Relaxed structures from a DFT study of EtCOOH adsorbed on bare anatase TiO2(101)

They can include metastable forms and reference structures, such as a clean host or a free molecule. Learned potentials proposed many of the starting structures, and made any amorphous part.

A slab (C3H6O98Ti48), relaxed in r2SCAN+rVV10 with the first 36 atoms held:
155
Lattice="11.3252 0 0 0 10.2475 0 0 0 34" pbc="T T F"
O 3.773 1.525 5
O 7.548 1.525 5
O 11.323 1.525 5
O 1.885 6.649 5
O 5.661 6.649 5
O 9.436 6.649 5
O 1.886 3.627 5.66
O 5.661 3.627 5.66
O 9.436 3.627 5.66
O 3.773 8.751 5.66
O 7.548 8.751 5.66
O 11.323 8.751 5.66
Ti 3.774 3.12 5.878
Ti 7.549 3.12 5.878
Ti 11.324 3.12 5.878
Ti 1.886 8.243 5.878
Ti 5.661 8.243 5.878
Ti 9.436 8.243 5.878
Ti 3.773 0.345 6.408
Ti 7.548 0.345 6.408
Ti 11.323 0.345 6.408
O 3.773 5.083 6.402
O 7.548 5.083 6.402
O 11.323 5.083 6.402
Ti 1.885 5.469 6.408
Ti 5.66 5.469 6.408
Ti 9.435 5.469 6.408
O 1.886 10.207 6.402
O 5.661 10.207 6.402
O 9.436 10.207 6.402
O 3.773 2.171 7.378
O 7.549 2.171 7.378
O 11.324 2.171 7.378
O 1.886 7.295 7.378
O 5.661 7.295 7.378
O 9.436 7.295 7.378
O 5.661 5.044 8.449
O 9.436 5.042 8.448
O 1.885 5.044 8.45
O 0 10.162 8.452
O 3.774 10.158 8.462
O 7.547 10.162 8.452
Ti 3.773 1.652 9.32
Ti 7.549 1.669 9.321
Ti 11.323 1.669 9.321
Ti 1.888 6.798 9.318
Ti 5.66 6.797 9.319
Ti 9.437 6.797 9.32
O 1.887 2.066 9.372
O 5.659 2.065 9.371
O 9.436 2.068 9.369
O 0 7.196 9.37
O 3.774 7.195 9.373
O 7.549 7.196 9.37
O -0.001 3.565 9.937
O 3.773 3.565 9.932
O 7.548 3.565 9.935
Ti 1.891 3.946 9.984
Ti 5.656 3.946 9.984
Ti 9.436 3.95 9.984
O 1.887 8.687 9.954
O 5.661 8.688 9.954
O 9.437 8.689 9.951
Ti 0 9.076 9.995
Ti 3.774 9.068 10.026
Ti 7.548 9.077 9.995
O 7.551 0.61 10.844
O 11.322 0.61 10.844
O 1.893 5.736 10.845
O 5.656 5.737 10.843
O 9.438 5.734 10.839
O 3.772 0.604 10.853
O 1.89 3.533 11.949
O 5.656 3.532 11.944
O 9.435 3.533 11.952
O 3.775 8.639 12
O 0.007 8.655 11.966
O 7.542 8.655 11.966
Ti 3.774 0.158 12.821
Ti 7.549 0.19 12.817
Ti 11.321 0.19 12.816
Ti 1.89 5.328 12.794
Ti 5.66 5.326 12.796
Ti 9.438 5.32 12.803
O 1.887 0.57 12.862
O 5.658 0.57 12.857
O 9.436 0.573 12.862
O 0.002 5.708 12.855
O 3.775 5.704 12.883
O 7.549 5.711 12.853
O 3.772 2.07 13.427
O 7.549 2.072 13.421
O 11.322 2.072 13.42
O 9.438 7.201 13.421
Ti 1.892 2.461 13.46
Ti 5.654 2.462 13.46
Ti 9.435 2.476 13.475
O 1.887 7.188 13.47
O 5.662 7.187 13.476
Ti 7.551 7.598 13.491
Ti 11.323 7.598 13.491
Ti 3.775 7.579 13.588
O 1.876 4.222 14.334
O 5.677 4.22 14.325
O 9.438 4.229 14.339
O 0 9.358 14.358
O 3.774 9.358 14.382
O 7.543 9.361 14.359
O 1.872 1.983 15.415
O 5.66 1.98 15.408
O 9.436 1.981 15.427
O 7.602 7.123 15.431
O 11.288 7.118 15.434
O 3.767 7.113 15.524
Ti 5.659 3.845 16.323
Ti 1.899 3.864 16.319
O 3.772 4.224 16.33
Ti 9.44 3.808 16.386
O 7.561 4.205 16.364
O 11.319 4.204 16.363
Ti 3.776 8.916 16.417
Ti 7.54 8.946 16.404
Ti 11.322 8.944 16.403
O 1.886 9.344 16.409
O 5.658 9.335 16.413
O 9.436 9.335 16.41
Ti 1.89 1.045 16.91
Ti 9.433 1.04 16.93
Ti 5.651 1.063 16.923
Ti 7.565 6.162 16.92
Ti 11.309 6.162 16.927
O 1.859 5.664 17.108
O 5.691 5.68 17.054
Ti 3.781 6.15 17.132
O 0.002 0.547 17.159
O 7.543 0.545 17.157
O 3.771 0.56 17.156
O 9.44 5.641 17.184
O 9.434 2.641 17.805
O 1.927 2.675 17.796
O 5.653 2.681 17.773
O 0.004 7.763 17.808
O 7.536 7.761 17.808
O 3.768 7.809 17.875
H 2.801 3.091 19.044
O 3.873 5.207 18.999
H 6.928 4.446 19.437
O 3.454 3.175 19.817
C 4.134 4.279 19.773
H 6.249 6.05 19.819
C 6.487 5.065 20.222
C 5.239 4.387 20.78
H 7.229 5.187 21.011
H 5.453 3.391 21.165
H 4.834 4.977 21.61

A slab (C3H6O98Ti48), relaxed in r2SCAN+rVV10 with the first 36 atoms held:
155
Lattice="11.3252 0 0 0 10.2475 0 0 0 34" pbc="T T F"
O 3.773 1.525 5
O 7.548 1.525 5
O 11.323 1.525 5
O 1.885 6.649 5
O 5.661 6.649 5
O 9.436 6.649 5
O 1.886 3.627 5.66
O 5.661 3.627 5.66
O 9.436 3.627 5.66
O 3.773 8.751 5.66
O 7.548 8.751 5.66
O 11.323 8.751 5.66
Ti 3.774 3.12 5.878
Ti 7.549 3.12 5.878
Ti 11.324 3.12 5.878
Ti 1.886 8.243 5.878
Ti 5.661 8.243 5.878
Ti 9.436 8.243 5.878
Ti 3.773 0.345 6.408
Ti 7.548 0.345 6.408
Ti 11.323 0.345 6.408
O 3.773 5.083 6.402
O 7.548 5.083 6.402
O 11.323 5.083 6.402
Ti 1.885 5.469 6.408
Ti 5.66 5.469 6.408
Ti 9.435 5.469 6.408
O 1.886 10.207 6.402
O 5.661 10.207 6.402
O 9.436 10.207 6.402
O 3.773 2.171 7.378
O 7.549 2.171 7.378
O 11.324 2.171 7.378
O 1.886 7.295 7.378
O 5.661 7.295 7.378
O 9.436 7.295 7.378
O 5.66 5.042 8.447
O 9.436 5.044 8.449
O 1.886 5.044 8.451
O 3.772 10.162 8.452
O 7.55 10.162 8.452
O 11.323 10.158 8.462
Ti 3.773 1.669 9.321
Ti 7.549 1.669 9.321
Ti 11.323 1.652 9.32
Ti 1.884 6.797 9.319
Ti 5.661 6.797 9.32
Ti 9.437 6.796 9.319
O 1.884 2.066 9.372
O 5.661 2.069 9.368
O 9.438 2.066 9.372
O 3.772 7.196 9.37
O 7.548 7.196 9.37
O 11.323 7.195 9.373
O 3.772 3.565 9.937
O 7.549 3.565 9.935
O 11.324 3.565 9.933
O 5.66 8.689 9.95
Ti 1.881 3.946 9.985
Ti 9.441 3.947 9.985
Ti 5.661 3.95 9.984
O 1.885 8.688 9.953
O 9.436 8.688 9.954
Ti 3.772 9.076 9.993
Ti 7.549 9.077 9.994
Ti 11.323 9.068 10.025
O 3.775 0.61 10.844
O 7.547 0.611 10.844
O 1.879 5.737 10.845
O 5.659 5.733 10.839
O 9.441 5.736 10.843
O -0.001 0.604 10.853
O 1.881 3.533 11.95
O 9.441 3.531 11.946
O 5.662 3.532 11.951
O 11.324 8.639 11.999
O 3.764 8.654 11.964
O 7.555 8.656 11.964
Ti 3.776 0.19 12.815
Ti 7.548 0.191 12.817
Ti 11.323 0.159 12.82
Ti 1.881 5.328 12.796
Ti 5.659 5.319 12.803
Ti 9.436 5.323 12.798
O 1.884 0.57 12.861
O 5.661 0.573 12.861
O 9.438 0.57 12.859
O 3.77 5.709 12.854
O 7.548 5.708 12.854
O 11.323 5.702 12.883
O -0.001 2.07 13.428
O 3.774 2.071 13.42
O 7.548 2.071 13.423
O 5.66 7.2 13.42
Ti 1.88 2.46 13.461
Ti 5.661 2.475 13.474
Ti 9.443 2.464 13.463
O 1.884 7.187 13.475
O 9.435 7.188 13.467
Ti 3.774 7.598 13.489
Ti 7.546 7.598 13.488
Ti 11.32 7.578 13.586
O 1.896 4.221 14.336
O 5.655 4.228 14.338
O 9.422 4.221 14.329
O 3.77 9.359 14.357
O 7.551 9.358 14.357
O 11.323 9.357 14.381
O 1.899 1.982 15.416
O 5.659 1.979 15.426
O 9.435 1.979 15.411
O 3.817 7.12 15.43
O 7.511 7.119 15.428
O 11.31 7.11 15.524
Ti 9.435 3.839 16.335
Ti 1.869 3.864 16.32
O 11.32 4.226 16.331
Ti 5.656 3.805 16.385
O 3.777 4.198 16.371
O 7.536 4.205 16.355
Ti 3.772 8.943 16.401
Ti 7.554 8.943 16.403
Ti 11.319 8.916 16.415
O 1.884 9.342 16.406
O 5.66 9.333 16.407
O 9.437 9.333 16.413
Ti 1.879 1.045 16.911
Ti 5.662 1.037 16.928
Ti 9.444 1.057 16.922
Ti 3.788 6.161 16.92
Ti 7.53 6.158 16.918
O 1.914 5.674 17.077
O 9.4 5.664 17.111
Ti 11.315 6.15 17.132
O 3.768 0.545 17.159
O 7.551 0.541 17.157
O 11.324 0.557 17.155
O 5.659 5.639 17.179
O 5.665 2.638 17.804
O 1.834 2.673 17.797
O 9.441 2.673 17.777
O 3.765 7.76 17.804
O 7.553 7.757 17.806
O 0.005 7.811 17.874
O 0.009 5.207 18.991
H 0.952 3.063 19.07
O 0.302 3.171 19.839
C 10.997 4.305 19.767
H 9.09 6.311 19.867
H 9.059 3.798 20.251
C 9.83 4.446 20.687
C 9.336 5.875 20.835
H 10.097 6.509 21.291
H 8.445 5.904 21.461
H 10.095 3.987 21.642

A slab (C3H6O98Ti48), relaxed in r2SCAN+rVV10 with the first 36 atoms held:
155
Lattice="11.3252 0 0 0 10.2475 0 0 0 34" pbc="T T F"
O 3.773 1.525 5
O 7.548 1.525 5
O 11.323 1.525 5
O 1.885 6.649 5
O 5.661 6.649 5
O 9.436 6.649 5
O 1.886 3.627 5.66
O 5.661 3.627 5.66
O 9.436 3.627 5.66
O 3.773 8.751 5.66
O 7.548 8.751 5.66
O 11.323 8.751 5.66
Ti 3.774 3.12 5.878
Ti 7.549 3.12 5.878
Ti 11.324 3.12 5.878
Ti 1.886 8.243 5.878
Ti 5.661 8.243 5.878
Ti 9.436 8.243 5.878
Ti 3.773 0.345 6.408
Ti 7.548 0.345 6.408
Ti 11.323 0.345 6.408
O 3.773 5.083 6.402
O 7.548 5.083 6.402
O 11.323 5.083 6.402
Ti 1.885 5.469 6.408
Ti 5.66 5.469 6.408
Ti 9.435 5.469 6.408
O 1.886 10.207 6.402
O 5.661 10.207 6.402
O 9.436 10.207 6.402
O 3.773 2.171 7.378
O 7.549 2.171 7.378
O 11.324 2.171 7.378
O 1.886 7.295 7.378
O 5.661 7.295 7.378
O 9.436 7.295 7.378
O 7.548 10.166 8.448
O 11.323 10.167 8.449
O 1.885 5.034 8.462
O 5.659 5.038 8.451
O 9.437 5.038 8.452
O 3.774 10.167 8.451
Ti 3.771 1.673 9.318
Ti 7.548 1.673 9.319
Ti 11.324 1.672 9.319
Ti 1.885 6.775 9.32
Ti 5.661 6.793 9.321
Ti 9.436 6.793 9.322
O 1.885 2.071 9.373
O 5.66 2.072 9.37
O 9.436 2.072 9.37
O 0 7.189 9.371
O 3.772 7.19 9.372
O 7.548 7.192 9.368
O 7.548 3.565 9.949
O 1.886 8.688 9.933
O 5.66 8.688 9.937
O 9.437 8.689 9.936
O 3.772 3.564 9.953
O 11.324 3.564 9.953
Ti 1.885 3.944 10.025
Ti 5.66 3.952 9.993
Ti 9.436 3.953 9.994
Ti 0.003 9.07 9.985
Ti 3.768 9.07 9.985
Ti 7.549 9.074 9.984
O 0.003 0.612 10.843
O 3.766 0.613 10.845
O 7.547 0.609 10.839
O 5.662 5.733 10.844
O 9.434 5.734 10.844
O 1.886 5.727 10.853
O 0.003 8.655 11.947
O 3.769 8.656 11.949
O 1.886 3.515 11.999
O 5.651 3.53 11.964
O 9.442 3.531 11.964
O 7.55 8.655 11.951
Ti 3.768 0.203 12.795
Ti 7.547 0.195 12.803
Ti 11.324 0.199 12.799
Ti 1.885 5.282 12.82
Ti 5.663 5.313 12.815
Ti 9.436 5.314 12.817
O 1.885 0.578 12.883
O 5.657 0.585 12.854
O 9.435 0.584 12.854
O 0.001 5.693 12.859
O 3.771 5.693 12.861
O 7.548 5.696 12.861
O 7.547 2.076 13.42
O 1.887 7.193 13.428
O 5.662 7.195 13.419
O 9.435 7.195 13.423
O 3.771 2.063 13.475
O 11.322 2.064 13.467
Ti 5.661 2.473 13.488
Ti 9.434 2.473 13.487
Ti 0.005 7.587 13.464
Ti 3.767 7.583 13.46
Ti 7.548 7.598 13.474
Ti 1.883 2.454 13.587
O 3.784 9.344 14.335
O 11.309 9.345 14.33
O 7.543 9.351 14.338
O 1.885 4.232 14.381
O 5.658 4.234 14.357
O 9.439 4.234 14.357
O 5.704 1.995 15.43
O 9.398 1.994 15.428
O 3.787 7.105 15.415
O 7.547 7.102 15.425
O 11.323 7.102 15.411
O 1.873 1.985 15.524
Ti 3.757 8.986 16.319
Ti 11.323 8.963 16.337
O 1.882 9.349 16.331
Ti 1.881 3.791 16.416
Ti 5.66 3.818 16.401
Ti 9.441 3.818 16.402
O 3.771 4.217 16.406
O 7.547 4.208 16.407
O 11.324 4.208 16.413
Ti 7.544 8.928 16.384
O 5.664 9.322 16.369
O 9.424 9.327 16.355
Ti 5.676 1.036 16.921
Ti 9.418 1.033 16.917
Ti 0.006 6.18 16.923
Ti 3.767 6.167 16.91
Ti 7.55 6.16 16.928
O 3.801 0.548 17.079
O 11.287 0.54 17.111
Ti 1.878 1.025 17.133
O 7.546 0.514 17.179
O 1.886 5.68 17.155
O 5.655 5.668 17.158
O 9.439 5.664 17.157
O 5.652 2.636 17.804
O 9.44 2.632 17.806
O 0.003 7.796 17.778
O 3.723 7.795 17.796
O 7.552 7.761 17.804
O 1.892 2.686 17.875
O 1.89 0.085 18.994
H 2.846 8.185 19.067
O 2.2 8.295 19.839
C 1.567 9.428 19.774
H 10.948 1.158 19.876
H 10.967 8.902 20.298
C 0.411 9.567 20.711
C 11.227 0.744 20.845
H 0.666 1.397 21.266
H 10.354 0.773 21.495
H 0.696 9.127 21.669

A slab (C3H6O98Ti48), relaxed in r2SCAN+rVV10 with the first 36 atoms held:
155
Lattice="11.3252 0 0 0 10.2475 0 0 0 34" pbc="T T F"
O 3.773 1.525 5
O 7.548 1.525 5
O 11.323 1.525 5
O 1.885 6.649 5
O 5.661 6.649 5
O 9.436 6.649 5
O 1.886 3.627 5.66
O 5.661 3.627 5.66
O 9.436 3.627 5.66
O 3.773 8.751 5.66
O 7.548 8.751 5.66
O 11.323 8.751 5.66
Ti 3.774 3.12 5.878
Ti 7.549 3.12 5.878
Ti 11.324 3.12 5.878
Ti 1.886 8.243 5.878
Ti 5.661 8.243 5.878
Ti 9.436 8.243 5.878
Ti 3.773 0.345 6.408
Ti 7.548 0.345 6.408
Ti 11.323 0.345 6.408
O 3.773 5.083 6.402
O 7.548 5.083 6.402
O 11.323 5.083 6.402
Ti 1.885 5.469 6.408
Ti 5.66 5.469 6.408
Ti 9.435 5.469 6.408
O 1.886 10.207 6.402
O 5.661 10.207 6.402
O 9.436 10.207 6.402
O 3.773 2.171 7.378
O 7.549 2.171 7.378
O 11.324 2.171 7.378
O 1.886 7.295 7.378
O 5.661 7.295 7.378
O 9.436 7.295 7.378
O 1.886 5.041 8.448
O 5.661 5.042 8.45
O 9.436 5.042 8.45
O 3.775 10.163 8.451
O 7.548 10.159 8.459
O 11.322 10.163 8.451
Ti 3.774 1.67 9.321
Ti 7.549 1.657 9.319
Ti 11.323 1.67 9.321
Ti 1.886 6.795 9.32
Ti 5.662 6.794 9.321
Ti 9.435 6.794 9.321
O 1.886 2.068 9.369
O 5.663 2.067 9.371
O 9.435 2.067 9.372
O 3.774 7.195 9.37
O 7.549 7.194 9.372
O 11.323 7.195 9.37
O 3.775 3.565 9.938
O 7.549 3.564 9.937
O 11.323 3.565 9.938
O 1.886 8.688 9.947
O 9.435 8.688 9.95
Ti 1.886 3.95 9.984
Ti 5.665 3.949 9.987
Ti 9.433 3.949 9.988
O 5.662 8.687 9.95
Ti 3.774 9.076 9.991
Ti 7.549 9.069 10.014
Ti 11.323 9.076 9.991
O 0 0.609 10.844
O 3.773 0.61 10.844
O 1.886 5.731 10.84
O 5.666 5.734 10.845
O 9.431 5.734 10.845
O 7.549 0.604 10.85
O 1.886 3.528 11.953
O 5.664 3.529 11.952
O 9.434 3.529 11.952
O 7.549 8.64 11.99
O 3.781 8.653 11.961
O 11.316 8.653 11.96
Ti -0.001 0.189 12.814
Ti 3.775 0.189 12.814
Ti 7.549 0.168 12.814
Ti 1.886 5.313 12.806
Ti 5.662 5.316 12.808
Ti 9.435 5.316 12.808
O 1.887 0.572 12.859
O 5.663 0.569 12.86
O 9.435 0.569 12.86
O 3.775 5.702 12.855
O 7.549 5.699 12.88
O 11.323 5.702 12.855
O -0.001 2.068 13.428
O 3.774 2.068 13.429
O 7.549 2.068 13.427
O 1.886 7.196 13.417
Ti 1.887 2.47 13.476
Ti 5.667 2.465 13.471
Ti 9.431 2.465 13.47
O 5.661 7.186 13.463
O 9.436 7.186 13.464
Ti 0 7.594 13.481
Ti 3.773 7.594 13.482
Ti 7.549 7.578 13.555
O 1.887 4.223 14.343
O 5.652 4.218 14.34
O 9.445 4.218 14.34
O 3.776 9.351 14.354
O 7.55 9.357 14.372
O 11.324 9.351 14.353
O 1.887 1.97 15.427
O 5.665 1.973 15.42
O 9.434 1.974 15.419
O 0.038 7.107 15.424
O 3.737 7.106 15.425
O 7.546 7.112 15.501
Ti 1.887 3.792 16.388
Ti 5.657 3.815 16.367
Ti 9.442 3.817 16.366
O 0.007 4.187 16.37
O 3.767 4.186 16.371
O 7.549 4.222 16.353
Ti 3.778 8.93 16.394
Ti 7.552 8.926 16.391
Ti 11.322 8.931 16.393
O 1.887 9.318 16.401
O 5.663 9.322 16.398
O 9.438 9.324 16.395
Ti 1.887 1.023 16.927
Ti 5.666 1.038 16.924
Ti 9.434 1.039 16.924
Ti 0.013 6.149 16.914
Ti 3.759 6.149 16.915
Ti 7.546 6.101 17.05
O 5.633 5.658 17.101
O 9.466 5.658 17.098
O 3.776 0.525 17.156
O 7.55 0.534 17.159
O 11.323 0.526 17.157
O 1.886 5.631 17.171
O 1.886 2.623 17.804
O 5.665 2.643 17.79
O 9.436 2.645 17.79
O 3.784 7.746 17.802
O 11.313 7.746 17.801
O 7.558 7.811 17.86
O 7.559 5.332 19.014
H 7.668 7.578 19.402
C 7.661 5.85 20.134
O 7.723 7.139 20.316
H 8.539 3.233 20.447
H 6.788 3.242 20.539
C 7.696 3.52 21.075
C 7.719 5.01 21.368
H 8.617 5.312 21.915
H 7.742 2.953 22.004
H 6.88 5.32 22
